Relaxed surfaces of SbTeLa2 (R-3m)

Miller indices refer to the conventional cell with roughly a = 4.6 Å, c = 22.4 Å. A slab's termination, or an adsorbate's site, needn't be the most stable one. Unless it was free, the lattice is the bulk crystal's, which may come from another functional.

A (10-14) slab (8 La, 4 Sb and 4 Te atoms), relaxed in r2SCAN+rVV10:
16
Lattice="4.596 0 0 0 9.1887 0 0 0 25.4599" pbc="T T F"
Te 2.298 2.296 7.734
Sb 2.298 6.87 7.754
La 0 4.652 8.012
La 0 9.114 8.028
La 2.298 2.243 11.125
Te 0 4.587 11.139
La 2.298 6.934 11.079
Sb 0 9.185 11.133
La 0 0.055 14.335
Sb 2.298 2.302 14.327
Te 2.298 6.901 14.321
La 0 4.554 14.381
La 2.298 2.374 17.432
La 2.298 6.836 17.448
Te 0 0.003 17.726
Sb 0 4.618 17.706

A (10-14) slab with Te2 beyond the crystal's formula (12 La, 6 Sb and 8 Te atoms), relaxed in r2SCAN+rVV10:
26
Lattice="4.596 0 0 0 18.3775 0 0 0 25.4599" pbc="T T F"
Sb 2.298 6.914 7.837
Te 2.298 2.484 7.854
La 0 4.635 7.908
Te 2.298 11.384 7.917
La 0 9.215 7.975
La 2.298 2.152 10.991
Te 0 4.574 11.117
La 2.298 6.953 11.065
La 2.298 11.471 11.05
Te 0 13.838 11.072
Sb 0 18.291 11.096
Sb 0 9.192 11.185
La 2.298 16.14 11.193
Sb 2.298 2.295 14.275
Te 2.298 6.913 14.343
La 0 13.725 14.267
La 0 0.017 14.41
La 0 4.535 14.395
Sb 2.298 11.574 14.364
Te 2.298 16.027 14.388
La 0 9.335 14.469
Te 0 0.103 17.543
La 2.298 2.272 17.485
Sb 0 4.574 17.623
La 2.298 6.853 17.552
Te 0 9.004 17.605

A (10-14) slab with La2Te2 beyond the crystal's formula (14 La, 6 Sb and 8 Te atoms), relaxed in r2SCAN+rVV10:
28
Lattice="4.596 0 0 0 18.3775 0 0 0 28.6372" pbc="T T F"
Te 0 8.898 7.811
La 2.298 6.894 8.128
Te 2.298 2.246 10.887
Te 2.298 11.526 10.991
Sb 2.298 16.052 10.976
La 0 9.17 11.092
La 0 4.552 11.152
Sb 2.298 6.856 11.175
La 0 13.843 11.188
La 0 18.282 11.226
Sb 0 0.002 14.342
La 2.298 2.252 14.268
Te 0 4.594 14.319
Sb 0 9.187 14.295
La 2.298 11.427 14.329
Te 0 13.783 14.319
La 2.298 16.139 14.308
La 2.298 6.936 14.369
La 0 9.284 17.411
La 0 13.723 17.449
La 0 0.018 17.545
Sb 2.298 2.333 17.462
La 0 4.637 17.485
Te 2.298 16.04 17.646
Sb 2.298 11.514 17.661
Te 2.298 6.943 17.751
La 2.298 2.295 20.509
Te 0 0.291 20.826
